Relaxed structures from a DFT study of CHCCC adsorbed on Al-terminated θ-CuAl2(001)

They can include metastable forms and reference structures, such as a clean host or a free molecule. Learned potentials proposed many of the starting structures, and made any amorphous part.

A slab (Al64C4Cu24H), relaxed in rev-vdW-DF2 with the first 48 atoms held:
93
Lattice="12.0884 0 0 0 12.0884 0 0 0 22.5" pbc="T T F"
Al 3.979 0.957 6
Al 10.023 0.957 6
Al 0.957 2.065 6
Al 7.001 2.065 6
Al 5.088 3.979 6
Al 11.132 3.979 6
Al 2.065 5.088 6
Al 8.11 5.088 6
Al 3.979 7.001 6
Al 10.023 7.001 6
Al 0.957 8.11 6
Al 7.001 8.11 6
Al 5.088 10.023 6
Al 11.132 10.023 6
Al 2.065 11.132 6
Al 8.11 11.132 6
Cu 0 0 7.218
Cu 6.044 0 7.218
Cu 3.022 3.022 7.218
Cu 9.066 3.022 7.218
Cu 0 6.044 7.218
Cu 6.044 6.044 7.218
Cu 3.022 9.066 7.218
Cu 9.066 9.066 7.218
Al 2.065 0.957 8.435
Al 8.11 0.957 8.435
Al 5.088 2.065 8.435
Al 11.132 2.065 8.435
Al 0.957 3.979 8.435
Al 7.001 3.979 8.435
Al 3.979 5.088 8.435
Al 10.023 5.088 8.435
Al 2.065 7.001 8.435
Al 8.11 7.001 8.435
Al 5.088 8.11 8.435
Al 11.132 8.11 8.435
Al 0.957 10.023 8.435
Al 7.001 10.023 8.435
Al 3.979 11.132 8.435
Al 10.023 11.132 8.435
Cu 0 0 9.653
Cu 6.044 0 9.653
Cu 3.022 3.022 9.653
Cu 9.066 3.022 9.653
Cu 0 6.044 9.653
Cu 6.044 6.044 9.653
Cu 3.022 9.066 9.653
Cu 9.066 9.066 9.653
Al 3.919 0.908 10.8
Al 10.015 0.961 10.803
Al 0.963 2.046 10.814
Al 7.045 2.055 10.837
Al 11.154 3.949 10.815
Al 5.135 3.964 10.796
Al 2.084 5.113 10.803
Al 3.98 7.01 10.839
Al 9.989 6.983 10.809
Al 0.931 8.127 10.814
Al 6.991 8.118 10.835
Al 5.091 10.011 10.804
Al 8.116 11.161 10.779
Al 8.08 5.066 10.855
Al 11.106 10.042 10.884
Al 2.041 11.137 10.87
Cu 3.034 3.046 12.084
Cu 9.075 3.037 12.108
Cu 12.082 6.024 12.109
Cu 9.047 9.125 12.149
Cu 6.04 12.082 12.052
Cu 6.053 6.009 12.183
Cu 3.016 9.105 12.151
Cu 12.071 12.071 12.187
Al 5.146 2.139 12.903
Al 11.142 2.088 13.127
Al 0.942 3.952 13.104
Al 10.006 5.117 13.105
Al 3.901 5.164 13.085
Al 2.05 7.005 13.124
Al 8.154 7.005 13.12
Al 11.086 8.06 13.14
Al 5.135 8.167 13.113
Al 0.843 9.899 13.095
Al 6.966 10.067 13.127
Al 9.721 11.423 13.076
Al 4.027 11.143 13.169
Al 1.929 1.139 13.274
Al 7.198 4.13 13.438
Al 7.859 1.266 13.463
C 6.551 2.539 14.401
C 3.269 0.338 14.599
C 4.359 1.215 14.871
C 5.391 1.948 14.936
H 2.804 11.924 15.462

A slab (Al64C4Cu24H), relaxed in rev-vdW-DF2 with the first 48 atoms held:
93
Lattice="12.0884 0 0 0 12.0884 0 0 0 22.5" pbc="T T F"
Al 3.979 0.957 6
Al 10.023 0.957 6
Al 0.957 2.065 6
Al 7.001 2.065 6
Al 5.088 3.979 6
Al 11.132 3.979 6
Al 2.065 5.088 6
Al 8.11 5.088 6
Al 3.979 7.001 6
Al 10.023 7.001 6
Al 0.957 8.11 6
Al 7.001 8.11 6
Al 5.088 10.023 6
Al 11.132 10.023 6
Al 2.065 11.132 6
Al 8.11 11.132 6
Cu 0 0 7.218
Cu 6.044 0 7.218
Cu 3.022 3.022 7.218
Cu 9.066 3.022 7.218
Cu 0 6.044 7.218
Cu 6.044 6.044 7.218
Cu 3.022 9.066 7.218
Cu 9.066 9.066 7.218
Al 2.065 0.957 8.435
Al 8.11 0.957 8.435
Al 5.088 2.065 8.435
Al 11.132 2.065 8.435
Al 0.957 3.979 8.435
Al 7.001 3.979 8.435
Al 3.979 5.088 8.435
Al 10.023 5.088 8.435
Al 2.065 7.001 8.435
Al 8.11 7.001 8.435
Al 5.088 8.11 8.435
Al 11.132 8.11 8.435
Al 0.957 10.023 8.435
Al 7.001 10.023 8.435
Al 3.979 11.132 8.435
Al 10.023 11.132 8.435
Cu 0 0 9.653
Cu 6.044 0 9.653
Cu 3.022 3.022 9.653
Cu 9.066 3.022 9.653
Cu 0 6.044 9.653
Cu 6.044 6.044 9.653
Cu 3.022 9.066 9.653
Cu 9.066 9.066 9.653
Al 2.095 11.123 10.725
Al 0.951 2.075 10.842
Al 7.006 2.08 10.79
Al 11.15 3.968 10.793
Al 2.087 5.091 10.844
Al 8.1 5.069 10.844
Al 3.969 7.007 10.795
Al 10.008 6.97 10.813
Al 0.961 8.105 10.81
Al 6.959 8.111 10.835
Al 5.07 10.029 10.822
Al 11.126 9.999 10.821
Al 8.138 11.148 10.807
Al 4.008 0.936 10.896
Al 10.023 0.981 10.853
Al 5.08 3.973 10.867
Cu 3.019 2.972 12.068
Cu 9.095 3.04 12.141
Cu 9.059 9.042 12.12
Cu 3.018 9.137 12.114
Cu 6.08 12.028 12.107
Cu 12.023 12.076 12.13
Cu 0.068 6.004 12.152
Cu 6.032 6.016 12.159
Al 2.14 0.555 12.952
Al 0.838 9.927 13.032
Al 11.284 2.219 13.086
Al 6.925 3.873 13.093
Al 10.046 5.106 13.12
Al 8.167 6.932 13.1
Al 2.1 7.089 13.111
Al 11.113 8.054 13.137
Al 6.969 9.884 13.074
Al 9.903 11.185 13.101
Al 8.097 1 13.158
Al 4.984 8.035 13.192
Al 5.243 1.908 13.284
Al 3.987 5.248 13.3
Al 1.06 4.066 13.404
Al 4.358 10.798 13.419
C 2.952 3.748 14.078
C 3.331 2.559 14.618
C 3.306 12.047 14.55
C 3.721 1.341 14.748
H 2.685 11.618 15.355

A slab (Al64C4Cu24H), relaxed in rev-vdW-DF2 with the first 48 atoms held:
93
Lattice="12.0884 0 0 0 12.0884 0 0 0 22.5" pbc="T T F"
Al 3.979 0.957 6
Al 10.023 0.957 6
Al 0.957 2.065 6
Al 7.001 2.065 6
Al 5.088 3.979 6
Al 11.132 3.979 6
Al 2.065 5.088 6
Al 8.11 5.088 6
Al 3.979 7.001 6
Al 10.023 7.001 6
Al 0.957 8.11 6
Al 7.001 8.11 6
Al 5.088 10.023 6
Al 11.132 10.023 6
Al 2.065 11.132 6
Al 8.11 11.132 6
Cu 0 0 7.218
Cu 6.044 0 7.218
Cu 3.022 3.022 7.218
Cu 9.066 3.022 7.218
Cu 0 6.044 7.218
Cu 6.044 6.044 7.218
Cu 3.022 9.066 7.218
Cu 9.066 9.066 7.218
Al 2.065 0.957 8.435
Al 8.11 0.957 8.435
Al 5.088 2.065 8.435
Al 11.132 2.065 8.435
Al 0.957 3.979 8.435
Al 7.001 3.979 8.435
Al 3.979 5.088 8.435
Al 10.023 5.088 8.435
Al 2.065 7.001 8.435
Al 8.11 7.001 8.435
Al 5.088 8.11 8.435
Al 11.132 8.11 8.435
Al 0.957 10.023 8.435
Al 7.001 10.023 8.435
Al 3.979 11.132 8.435
Al 10.023 11.132 8.435
Cu 0 0 9.653
Cu 6.044 0 9.653
Cu 3.022 3.022 9.653
Cu 9.066 3.022 9.653
Cu 0 6.044 9.653
Cu 6.044 6.044 9.653
Cu 3.022 9.066 9.653
Cu 9.066 9.066 9.653
Al 11.215 3.903 10.672
Al 3.951 0.932 10.814
Al 10.069 0.962 10.833
Al 6.953 2.07 10.8
Al 5.076 3.982 10.837
Al 2.068 5.085 10.817
Al 3.971 6.987 10.832
Al 0.926 8.126 10.774
Al 7.015 8.089 10.837
Al 5.101 9.985 10.816
Al 11.13 10.028 10.797
Al 8.144 11.159 10.801
Al 0.961 2.04 10.876
Al 8.146 5.115 10.861
Al 10.023 7.016 10.915
Al 2.039 11.111 10.894
Cu 8.995 2.933 12.053
Cu -0.001 6.079 12.065
Cu 2.967 9.047 12.148
Cu 9.063 9.09 12.089
Cu 6.052 12.065 12.112
Cu 0.018 0.02 12.206
Cu 2.971 3.031 12.159
Cu 6.114 6.04 12.19
Al 10.247 4.735 12.963
Al 2.179 0.874 13.126
Al 8.137 0.861 13.103
Al 5.069 2.042 13.125
Al 6.935 3.877 13.096
Al 3.948 5.141 13.122
Al 2.042 6.963 13.124
Al 5.09 8.133 13.119
Al 0.675 9.738 13.07
Al 6.969 9.981 13.089
Al 3.999 11.101 13.129
Al 1 4.063 13.243
Al 10.045 11.089 13.168
Al 8.064 7.151 13.333
Al 10.881 1.855 13.414
Al 10.84 7.873 13.504
C 11.533 3.471 14.377
C 9.504 6.883 14.786
C 10.794 4.502 14.931
C 10.066 5.562 14.853
H 9.293 7.387 15.745

A slab (Al64C4Cu24H), relaxed in rev-vdW-DF2 with the first 48 atoms held:
93
Lattice="12.0884 0 0 0 12.0884 0 0 0 22.5" pbc="T T F"
Al 3.979 0.957 6
Al 10.023 0.957 6
Al 0.957 2.065 6
Al 7.001 2.065 6
Al 5.088 3.979 6
Al 11.132 3.979 6
Al 2.065 5.088 6
Al 8.11 5.088 6
Al 3.979 7.001 6
Al 10.023 7.001 6
Al 0.957 8.11 6
Al 7.001 8.11 6
Al 5.088 10.023 6
Al 11.132 10.023 6
Al 2.065 11.132 6
Al 8.11 11.132 6
Cu 0 0 7.218
Cu 6.044 0 7.218
Cu 3.022 3.022 7.218
Cu 9.066 3.022 7.218
Cu 0 6.044 7.218
Cu 6.044 6.044 7.218
Cu 3.022 9.066 7.218
Cu 9.066 9.066 7.218
Al 2.065 0.957 8.435
Al 8.11 0.957 8.435
Al 5.088 2.065 8.435
Al 11.132 2.065 8.435
Al 0.957 3.979 8.435
Al 7.001 3.979 8.435
Al 3.979 5.088 8.435
Al 10.023 5.088 8.435
Al 2.065 7.001 8.435
Al 8.11 7.001 8.435
Al 5.088 8.11 8.435
Al 11.132 8.11 8.435
Al 0.957 10.023 8.435
Al 7.001 10.023 8.435
Al 3.979 11.132 8.435
Al 10.023 11.132 8.435
Cu 0 0 9.653
Cu 6.044 0 9.653
Cu 3.022 3.022 9.653
Cu 9.066 3.022 9.653
Cu 0 6.044 9.653
Cu 6.044 6.044 9.653
Cu 3.022 9.066 9.653
Cu 9.066 9.066 9.653
Al 9.998 0.927 10.781
Al 0.951 2.046 10.78
Al 6.975 2.093 10.764
Al 11.146 3.959 10.764
Al 2.07 5.101 10.808
Al 8.104 5.11 10.802
Al 3.962 6.98 10.777
Al 0.981 8.115 10.796
Al 6.982 8.117 10.816
Al 5.068 10.03 10.814
Al 11.152 10.011 10.771
Al 8.085 11.145 10.829
Al 3.963 0.928 10.852
Al 5.064 3.994 10.852
Al 10.023 7.02 10.89
Al 2.062 11.11 10.894
Cu 9.072 3.046 12.045
Cu 2.924 3.028 12.083
Cu 3.026 9.019 12.108
Cu 12.069 12.031 12.129
Cu 5.961 5.969 12.181
Cu 12.075 6.153 12.161
Cu 9.111 9.056 12.169
Cu 5.976 12.071 12.171
Al 0.67 3.973 13.023
Al 5.44 2.158 13.103
Al 9.976 5.128 13.094
Al 2.228 6.827 13.091
Al 8.08 6.966 13.126
Al 5.084 8.063 13.117
Al 11.544 8.535 13.084
Al 6.972 9.933 13.1
Al 9.887 11.217 13.077
Al 8.058 1.062 13.161
Al 10.842 1.926 13.235
Al 7.219 4.1 13.245
Al 1.379 1.423 13.407
Al 4.245 10.796 13.408
Al 4.036 4.906 13.5
Al 1.392 10.401 13.547
C 3.859 2.998 14.013
C 3.37 1.847 14.541
C 2.767 0.709 14.713
C 2.818 11.333 14.749
H 2.902 10.883 15.752
